Relaxed structures from a DFT study of benzotriazole adsorbed on bare monoclinic WO3(001)

They can include metastable forms and reference structures, such as a clean host or a free molecule. Learned potentials proposed many of the starting structures, and made any amorphous part.

A slab (C6H5N3O96W32), relaxed in r2SCAN+rVV10 with the first 64 atoms held:
142
Lattice="10.4162 0 0 -0.0416 10.4161 0 0 0 37" pbc="T T F"
O 4.424 1.112 5
O 9.318 1.441 5.007
O 9.612 6.32 5
O 4.089 6.649 5.007
W 4.149 1.048 6.661
W 9.277 1.123 6.662
O 8.126 4.812 6.746
O 2.88 4.854 6.699
W 4.048 6.331 6.662
W 9.336 6.256 6.661
O 2.897 10.02 6.746
O 8.067 10.062 6.699
O 2.665 2.281 6.782
O 5.561 5.127 6.781
O 7.852 7.489 6.782
O 0.332 10.335 6.781
O 7.856 2.3 7.171
O 0.109 2.528 7.24
O 5.28 2.561 7.194
O 0.368 5.108 7.168
O 2.628 7.508 7.171
O 5.297 7.737 7.24
O 0.051 7.769 7.194
O 5.555 10.316 7.168
W 1.564 3.659 7.407
W 6.673 3.763 7.408
W 6.751 8.867 7.407
W 1.444 8.971 7.408
O 9.296 0.739 8.964
O 3.805 1.02 8.976
O 4.067 5.947 8.964
O 8.992 6.228 8.976
O 1.916 3.687 9.095
O 6.723 4.072 9.104
O 7.103 8.895 9.095
O 1.494 9.28 9.104
W 4.215 0.994 10.665
W 9.344 1.102 10.664
O 0.459 2.131 10.727
O 5.624 2.179 10.667
O 8.207 2.538 10.728
O 0.05 4.708 10.725
W 9.402 6.202 10.665
W 4.115 6.31 10.664
O 5.646 7.339 10.727
O 0.395 7.387 10.667
O 2.978 7.746 10.728
O 5.237 9.916 10.725
O 3.039 2.491 11.233
O 5.211 4.751 11.222
O 2.626 5.152 11.223
O 8.226 7.699 11.233
O -0.018 9.959 11.222
O 7.813 10.36 11.223
W 1.601 3.622 11.293
W 6.707 3.693 11.293
O 7.883 5.107 11.284
W 6.788 8.83 11.293
W 1.478 8.902 11.293
O 2.654 10.315 11.284
O 4.554 1.029 12.857
O 9.432 1.367 12.868
O 9.741 6.237 12.857
O 4.203 6.575 12.868
O 6.73 3.258 12.979
O 1.201 3.591 12.987
O 1.5 8.464 12.978
O 6.388 8.801 12.988
W 4.143 0.984 14.548
O 3.068 4.711 14.537
W 4.228 6.129 14.547
W 9.332 6.196 14.549
W 9.456 0.927 14.563
O 2.717 2.128 14.611
O 8.316 4.675 14.613
O 5.743 5.088 14.629
O 7.906 7.345 14.606
O 3.089 9.875 14.596
O 8.247 9.931 14.567
O 0.505 10.296 14.654
O 7.956 2.097 15.091
O 5.286 2.494 15.129
O 0.487 5.133 15.11
O 2.731 7.281 15.091
O 0.061 7.701 15.133
O 5.668 10.337 15.119
O 0.132 2.454 15.182
W 6.807 3.516 15.178
W 1.537 3.629 15.171
O 5.311 7.654 15.174
W 1.588 8.716 15.171
W 6.719 8.83 15.177
O 3.821 0.915 16.739
O 4.21 5.749 16.721
O 9.008 6.129 16.732
O 9.395 0.632 16.76
O 1.972 3.63 16.857
O 6.877 3.871 16.888
O 7.12 8.791 16.869
O 1.699 9.067 16.869
W 4.186 0.956 18.424
W 4.269 6.056 18.417
W 9.379 6.173 18.416
W 9.53 0.865 18.486
O 0.532 2.056 18.531
O 5.658 2.059 18.57
O 0.438 7.249 18.557
O 8.317 2.351 18.708
O 0.124 4.686 18.666
O 5.67 7.231 18.651
O 3.1 7.524 18.658
O 5.311 9.895 18.676
O 0.143 9.82 18.899
O 5.349 4.662 19.035
O 3.107 2.341 19.053
W 6.893 3.502 19.134
W 1.6 3.571 19.142
O 2.8 5.024 19.103
O 8.03 4.986 19.145
O 8.292 7.549 19.05
W 1.678 8.697 19.149
O 7.963 10.221 19.053
W 6.793 8.784 19.163
O 2.82 10.179 19.159
N 9.787 1.101 20.82
O 6.815 3.172 20.813
O 1.293 3.471 20.803
O 1.587 8.344 20.799
O 6.534 8.72 20.834
N 0.437 0.658 21.397
H 8.117 2.174 21.405
N 8.983 1.715 21.706
C 0.351 0.984 22.716
C 9.56 1.677 22.929
H 2.162 0.202 23.597
C 1.238 0.739 23.768
C 9.185 2.156 24.186
H 8.259 2.691 24.345
C 0.872 1.211 25.008
C 10.075 1.908 25.21
H 1.525 1.049 25.857
H 9.838 2.259 26.207

A slab (C6H5N3O96W32), relaxed in r2SCAN+rVV10 with the first 64 atoms held:
142
Lattice="10.4162 0 0 -0.0416 10.4161 0 0 0 37" pbc="T T F"
O 4.424 1.112 5
O 9.318 1.441 5.007
O 9.612 6.32 5
O 4.089 6.649 5.007
W 4.149 1.048 6.661
W 9.277 1.123 6.662
O 8.126 4.812 6.746
O 2.88 4.854 6.699
W 4.048 6.331 6.662
W 9.336 6.256 6.661
O 2.897 10.02 6.746
O 8.067 10.062 6.699
O 2.665 2.281 6.782
O 5.561 5.127 6.781
O 7.852 7.489 6.782
O 0.332 10.335 6.781
O 7.856 2.3 7.171
O 0.109 2.528 7.24
O 5.28 2.561 7.194
O 0.368 5.108 7.168
O 2.628 7.508 7.171
O 5.297 7.737 7.24
O 0.051 7.769 7.194
O 5.555 10.316 7.168
W 1.564 3.659 7.407
W 6.673 3.763 7.408
W 6.751 8.867 7.407
W 1.444 8.971 7.408
O 9.296 0.739 8.964
O 3.805 1.02 8.976
O 4.067 5.947 8.964
O 8.992 6.228 8.976
O 1.916 3.687 9.095
O 6.723 4.072 9.104
O 7.103 8.895 9.095
O 1.494 9.28 9.104
W 4.215 0.994 10.665
W 9.344 1.102 10.664
O 0.459 2.131 10.727
O 5.624 2.179 10.667
O 8.207 2.538 10.728
O 0.05 4.708 10.725
W 9.402 6.202 10.665
W 4.115 6.31 10.664
O 5.646 7.339 10.727
O 0.395 7.387 10.667
O 2.978 7.746 10.728
O 5.237 9.916 10.725
O 3.039 2.491 11.233
O 5.211 4.751 11.222
O 2.626 5.152 11.223
O 8.226 7.699 11.233
O -0.018 9.959 11.222
O 7.813 10.36 11.223
W 1.601 3.622 11.293
W 6.707 3.693 11.293
O 7.883 5.107 11.284
W 6.788 8.83 11.293
W 1.478 8.902 11.293
O 2.654 10.315 11.284
O 4.554 1.029 12.857
O 9.432 1.367 12.868
O 9.741 6.237 12.857
O 4.203 6.575 12.868
O 6.729 3.258 12.979
O 1.2 3.591 12.987
O 1.499 8.464 12.978
O 6.388 8.802 12.988
W 4.142 0.984 14.548
O 3.067 4.711 14.537
W 4.228 6.129 14.547
W 9.331 6.196 14.548
W 9.457 0.928 14.563
O 2.717 2.128 14.611
O 8.315 4.675 14.612
O 5.743 5.088 14.629
O 7.905 7.345 14.606
O 3.089 9.874 14.595
O 8.247 9.932 14.567
O 0.504 10.296 14.653
O 7.955 2.097 15.09
O 5.286 2.495 15.129
O 0.486 5.134 15.11
O 2.73 7.281 15.091
O 0.06 7.701 15.133
O 5.667 10.337 15.119
O 0.132 2.454 15.181
W 6.806 3.515 15.178
W 1.537 3.629 15.171
O 5.311 7.654 15.173
W 1.587 8.716 15.171
W 6.719 8.831 15.177
O 3.819 0.914 16.738
O 4.209 5.749 16.719
O 9.007 6.129 16.732
O 9.394 0.633 16.761
O 1.971 3.63 16.857
O 6.878 3.871 16.888
O 7.119 8.79 16.869
O 1.698 9.068 16.869
W 4.185 0.957 18.423
W 4.268 6.056 18.416
W 9.378 6.174 18.416
W 9.53 0.864 18.488
O 0.531 2.056 18.532
O 5.657 2.06 18.566
O 0.438 7.249 18.554
O 8.316 2.351 18.71
O 0.122 4.687 18.668
O 5.67 7.231 18.651
O 3.101 7.524 18.657
O 5.31 9.896 18.679
O 0.142 9.82 18.901
O 5.348 4.662 19.033
O 3.107 2.341 19.053
W 6.893 3.503 19.133
W 1.599 3.571 19.143
O 2.799 5.024 19.102
O 8.029 4.987 19.145
O 8.291 7.549 19.05
W 1.678 8.696 19.148
O 7.962 10.22 19.053
W 6.791 8.784 19.164
O 2.819 10.18 19.16
N 9.783 1.099 20.822
O 6.809 3.171 20.811
O 1.294 3.471 20.804
O 1.587 8.342 20.798
O 6.534 8.718 20.835
N 0.429 0.657 21.408
H 8.105 2.167 21.395
N 8.97 1.709 21.702
C 0.33 0.981 22.727
C 9.535 1.67 22.93
H 2.131 0.198 23.628
C 1.205 0.734 23.789
C 9.146 2.145 24.183
H 8.217 2.678 24.333
C 0.824 1.201 25.026
C 10.024 1.896 25.217
H 1.467 1.037 25.882
H 9.775 2.243 26.212

A slab (C6H5N3O96W32), relaxed in r2SCAN+rVV10 with the first 64 atoms held:
142
Lattice="10.4162 0 0 -0.0416 10.4161 0 0 0 37" pbc="T T F"
O 4.424 1.112 5
O 9.318 1.441 5.007
O 9.612 6.32 5
O 4.089 6.649 5.007
W 4.149 1.048 6.661
W 9.277 1.123 6.662
O 8.126 4.812 6.746
O 2.88 4.854 6.699
W 4.048 6.331 6.662
W 9.336 6.256 6.661
O 2.897 10.02 6.746
O 8.067 10.062 6.699
O 2.665 2.281 6.782
O 5.561 5.127 6.781
O 7.852 7.489 6.782
O 0.332 10.335 6.781
O 7.856 2.3 7.171
O 0.109 2.528 7.24
O 5.28 2.561 7.194
O 0.368 5.108 7.168
O 2.628 7.508 7.171
O 5.297 7.737 7.24
O 0.051 7.769 7.194
O 5.555 10.316 7.168
W 1.564 3.659 7.407
W 6.673 3.763 7.408
W 6.751 8.867 7.407
W 1.444 8.971 7.408
O 9.296 0.739 8.964
O 3.805 1.02 8.976
O 4.067 5.947 8.964
O 8.992 6.228 8.976
O 1.916 3.687 9.095
O 6.723 4.072 9.104
O 7.103 8.895 9.095
O 1.494 9.28 9.104
W 4.215 0.994 10.665
W 9.344 1.102 10.664
O 0.459 2.131 10.727
O 5.624 2.179 10.667
O 8.207 2.538 10.728
O 0.05 4.708 10.725
W 9.402 6.202 10.665
W 4.115 6.31 10.664
O 5.646 7.339 10.727
O 0.395 7.387 10.667
O 2.978 7.746 10.728
O 5.237 9.916 10.725
O 3.039 2.491 11.233
O 5.211 4.751 11.222
O 2.626 5.152 11.223
O 8.226 7.699 11.233
O -0.018 9.959 11.222
O 7.813 10.36 11.223
W 1.601 3.622 11.293
W 6.707 3.693 11.293
O 7.883 5.107 11.284
W 6.788 8.83 11.293
W 1.478 8.902 11.293
O 2.654 10.315 11.284
O 4.554 1.029 12.857
O 9.432 1.367 12.868
O 9.741 6.237 12.857
O 4.203 6.575 12.868
O 6.732 3.252 12.977
O 1.207 3.594 12.99
O 1.509 8.458 12.976
O 6.39 8.801 12.987
W 9.467 0.918 14.546
W 4.15 0.987 14.549
W 9.331 6.193 14.548
O 8.255 9.922 14.543
O 2.723 2.133 14.612
O 3.067 4.726 14.582
O 8.319 4.667 14.596
O 5.741 5.088 14.634
W 4.239 6.137 14.564
O 7.907 7.34 14.613
O 3.094 9.881 14.608
O 0.517 10.293 14.601
O 7.963 2.079 15.106
O 5.291 2.496 15.131
O 0.482 5.125 15.121
O 2.737 7.302 15.118
O 0.063 7.699 15.126
O 5.68 10.345 15.108
O 0.127 2.444 15.168
W 6.82 3.508 15.174
W 1.537 3.622 15.174
O 5.322 7.667 15.172
W 1.585 8.721 15.173
W 6.729 8.84 15.177
O 9.46 0.527 16.702
O 3.846 0.906 16.747
O 9.001 6.119 16.724
O 4.25 5.829 16.778
O 1.938 3.568 16.866
O 6.904 3.878 16.874
O 7.138 8.834 16.869
O 1.634 9.118 16.869
W 9.51 0.846 18.397
W 4.203 0.962 18.434
W 9.385 6.173 18.404
W 4.295 6.089 18.508
O 0.432 7.273 18.531
O 0.503 2.023 18.631
O 5.675 2.06 18.568
O 8.357 2.341 18.622
O 5.714 7.283 18.644
O 3.074 7.559 18.596
O 0.129 4.689 18.654
O 5.331 9.913 18.75
O 5.393 4.647 19.012
O 2.785 4.989 19.009
O 8.315 7.57 19.029
O 0.127 9.883 19.03
O 3.12 2.336 19.073
W 6.928 3.497 19.135
W 1.595 3.568 19.139
W 1.676 8.706 19.13
O 7.995 10.264 19.069
O 8.057 4.996 19.157
W 6.818 8.789 19.177
O 2.816 10.191 19.157
O 6.875 3.14 20.791
O 1.336 3.518 20.814
N 4.233 6.409 20.822
O 1.574 8.348 20.783
O 6.658 8.722 20.86
H 4.224 3.533 21.039
N 4.206 7.625 21.266
C 4.204 4.132 21.936
C 4.205 5.525 21.878
N 4.17 7.577 22.589
C 4.168 6.295 23.051
H 4.149 8.447 23.094
C 4.173 3.564 23.192
H 4.172 2.486 23.283
C 4.136 5.726 24.322
C 4.142 4.345 24.363
H 4.109 6.326 25.222
H 4.12 3.847 25.324

A slab (C6H5N3O96W32), relaxed in r2SCAN+rVV10 with the first 64 atoms held:
142
Lattice="10.4162 0 0 -0.0416 10.4161 0 0 0 37" pbc="T T F"
O 4.424 1.112 5
O 9.318 1.441 5.007
O 9.612 6.32 5
O 4.089 6.649 5.007
W 4.149 1.048 6.661
W 9.277 1.123 6.662
O 8.126 4.812 6.746
O 2.88 4.854 6.699
W 4.048 6.331 6.662
W 9.336 6.256 6.661
O 2.897 10.02 6.746
O 8.067 10.062 6.699
O 2.665 2.281 6.782
O 5.561 5.127 6.781
O 7.852 7.489 6.782
O 0.332 10.335 6.781
O 7.856 2.3 7.171
O 0.109 2.528 7.24
O 5.28 2.561 7.194
O 0.368 5.108 7.168
O 2.628 7.508 7.171
O 5.297 7.737 7.24
O 0.051 7.769 7.194
O 5.555 10.316 7.168
W 1.564 3.659 7.407
W 6.673 3.763 7.408
W 6.751 8.867 7.407
W 1.444 8.971 7.408
O 9.296 0.739 8.964
O 3.805 1.02 8.976
O 4.067 5.947 8.964
O 8.992 6.228 8.976
O 1.916 3.687 9.095
O 6.723 4.072 9.104
O 7.103 8.895 9.095
O 1.494 9.28 9.104
W 4.215 0.994 10.665
W 9.344 1.102 10.664
O 0.459 2.131 10.727
O 5.624 2.179 10.667
O 8.207 2.538 10.728
O 0.05 4.708 10.725
W 9.402 6.202 10.665
W 4.115 6.31 10.664
O 5.646 7.339 10.727
O 0.395 7.387 10.667
O 2.978 7.746 10.728
O 5.237 9.916 10.725
O 3.039 2.491 11.233
O 5.211 4.751 11.222
O 2.626 5.152 11.223
O 8.226 7.699 11.233
O -0.018 9.959 11.222
O 7.813 10.36 11.223
W 1.601 3.622 11.293
W 6.707 3.693 11.293
O 7.883 5.107 11.284
W 6.788 8.83 11.293
W 1.478 8.902 11.293
O 2.654 10.315 11.284
O 4.554 1.029 12.857
O 9.432 1.367 12.868
O 9.741 6.237 12.857
O 4.203 6.575 12.868
O 6.737 3.257 12.978
O 1.207 3.578 12.988
O 1.507 8.463 12.977
O 6.398 8.784 12.99
W 9.461 0.918 14.549
W 4.161 0.979 14.549
O 3.077 4.707 14.546
W 4.228 6.125 14.549
O 8.26 9.919 14.549
O 2.723 2.121 14.628
O 8.327 4.671 14.621
O 5.746 5.092 14.637
W 9.357 6.184 14.565
O 3.1 9.873 14.597
O 0.518 10.299 14.626
O 7.923 7.334 14.658
O 7.966 2.083 15.102
O 5.293 2.494 15.116
O 0.512 5.126 15.085
O 2.74 7.291 15.107
O 0.076 7.705 15.131
O 5.688 10.336 15.08
O 0.131 2.444 15.19
W 6.818 3.513 15.177
W 1.546 3.608 15.178
O 5.32 7.653 15.183
W 1.596 8.726 15.178
W 6.728 8.82 15.171
O 9.432 0.542 16.722
O 3.884 0.884 16.729
O 4.191 5.758 16.738
O 9.138 6.082 16.775
O 1.96 3.616 16.868
O 6.872 3.858 16.88
O 7.102 8.85 16.874
O 1.682 9.112 16.874
W 9.516 0.867 18.414
W 4.219 0.953 18.419
W 4.274 6.059 18.435
W 9.452 6.163 18.492
O 0.484 7.311 18.52
O 0.519 2.028 18.59
O 5.695 2.039 18.594
O 5.678 7.235 18.629
O 8.355 2.335 18.686
O 0.167 4.666 18.717
O 3.113 7.539 18.711
O 5.325 9.884 18.734
O 8.286 7.591 18.923
O 3.148 2.353 18.997
O 5.352 4.66 19.045
O 0.133 9.893 19.046
O 2.81 5.02 19.136
O 8.015 4.99 19.086
W 6.823 8.781 19.126
O 2.829 10.211 19.147
O 7.987 10.249 19.09
W 6.909 3.507 19.161
W 1.639 3.551 19.175
W 1.681 8.721 19.16
O 6.867 3.211 20.826
O 1.402 3.332 20.831
N 9.728 6.335 20.815
O 1.594 8.425 20.822
O 6.646 8.6 20.819
H 8.044 7.437 21.311
N 0.337 5.884 21.45
N 8.884 6.97 21.654
C 0.185 6.221 22.763
C 9.394 6.932 22.906
H 1.934 5.424 23.749
C 1.01 5.975 23.863
C 8.959 7.429 24.135
H 8.033 7.979 24.237
C 0.583 6.463 25.078
C 9.788 7.179 25.208
H 1.187 6.3 25.962
H 9.503 7.543 26.187

A slab (C6H5N3O96W32), relaxed in r2SCAN+rVV10 with the first 64 atoms held:
142
Lattice="10.4162 0 0 -0.0416 10.4161 0 0 0 37" pbc="T T F"
O 4.424 1.112 5
O 9.318 1.441 5.007
O 9.612 6.32 5
O 4.089 6.649 5.007
W 4.149 1.048 6.661
W 9.277 1.123 6.662
O 8.126 4.812 6.746
O 2.88 4.854 6.699
W 4.048 6.331 6.662
W 9.336 6.256 6.661
O 2.897 10.02 6.746
O 8.067 10.062 6.699
O 2.665 2.281 6.782
O 5.561 5.127 6.781
O 7.852 7.489 6.782
O 0.332 10.335 6.781
O 7.856 2.3 7.171
O 0.109 2.528 7.24
O 5.28 2.561 7.194
O 0.368 5.108 7.168
O 2.628 7.508 7.171
O 5.297 7.737 7.24
O 0.051 7.769 7.194
O 5.555 10.316 7.168
W 1.564 3.659 7.407
W 6.673 3.763 7.408
W 6.751 8.867 7.407
W 1.444 8.971 7.408
O 9.296 0.739 8.964
O 3.805 1.02 8.976
O 4.067 5.947 8.964
O 8.992 6.228 8.976
O 1.916 3.687 9.095
O 6.723 4.072 9.104
O 7.103 8.895 9.095
O 1.494 9.28 9.104
W 4.215 0.994 10.665
W 9.344 1.102 10.664
O 0.459 2.131 10.727
O 5.624 2.179 10.667
O 8.207 2.538 10.728
O 0.05 4.708 10.725
W 9.402 6.202 10.665
W 4.115 6.31 10.664
O 5.646 7.339 10.727
O 0.395 7.387 10.667
O 2.978 7.746 10.728
O 5.237 9.916 10.725
O 3.039 2.491 11.233
O 5.211 4.751 11.222
O 2.626 5.152 11.223
O 8.226 7.699 11.233
O -0.018 9.959 11.222
O 7.813 10.36 11.223
W 1.601 3.622 11.293
W 6.707 3.693 11.293
O 7.883 5.107 11.284
W 6.788 8.83 11.293
W 1.478 8.902 11.293
O 2.654 10.315 11.284
O 4.554 1.029 12.857
O 9.432 1.367 12.868
O 9.741 6.237 12.857
O 4.203 6.575 12.868
O 6.744 3.252 12.977
O 1.201 3.602 12.989
O 1.519 8.457 12.975
O 6.38 8.807 12.985
W 9.474 0.912 14.547
W 4.143 1.006 14.55
W 9.329 6.216 14.549
O 8.243 9.93 14.543
O 2.717 2.142 14.587
O 3.063 4.729 14.579
O 8.32 4.679 14.62
O 5.74 5.083 14.618
W 4.246 6.133 14.554
O 7.9 7.35 14.587
O 3.093 9.886 14.626
O 0.518 10.285 14.6
O 7.975 2.082 15.128
O 5.297 2.495 15.116
O 0.471 5.128 15.134
O 2.744 7.291 15.126
O 0.068 7.703 15.112
O 5.663 10.342 15.131
O 0.132 2.439 15.173
W 6.833 3.509 15.176
W 1.528 3.633 15.171
O 5.316 7.657 15.172
W 1.603 8.718 15.184
W 6.718 8.846 15.173
O 9.486 0.482 16.699
O 3.8 0.973 16.744
O 8.986 6.204 16.737
O 4.273 5.78 16.784
O 1.951 3.581 16.859
O 6.875 3.893 16.871
O 7.136 8.805 16.861
O 1.649 9.077 16.885
W 9.525 0.816 18.392
W 4.157 0.999 18.432
W 9.34 6.212 18.426
W 4.309 6.03 18.494
O 0.485 2.044 18.599
O 5.645 2.086 18.586
O 8.349 2.325 18.565
O 0.132 4.725 18.581
O 0.414 7.289 18.634
O 5.323 9.939 18.639
O 5.669 7.274 18.712
O 3.096 7.516 18.722
O 2.79 5.001 19.04
O 7.996 10.258 19.046
O 3.072 2.356 19.075
W 6.95 3.456 19.139
W 1.548 3.597 19.11
O 5.399 4.664 19.085
O 8.068 4.984 19.14
O 8.266 7.58 19.07
O 0.156 9.896 19.055
O 2.83 10.185 19.146
W 1.698 8.679 19.192
W 6.758 8.828 19.164
O 6.977 3.071 20.777
O 1.223 3.561 20.777
O 6.519 8.853 20.832
O 1.636 8.39 20.854
H 2.576 5.862 21.622
H 4.335 7.613 21.602
C 3.589 5.637 21.932
C 4.581 6.605 21.921
H 2.369 2.956 22.357
C 3.959 4.381 22.424
C 5.886 6.342 22.398
H 6.608 7.146 22.394
N 3.316 3.2 22.603
C 5.251 4.116 22.912
C 6.233 5.108 22.904
N 4.144 2.274 23.143
N 5.302 2.811 23.336
H 7.224 4.903 23.289
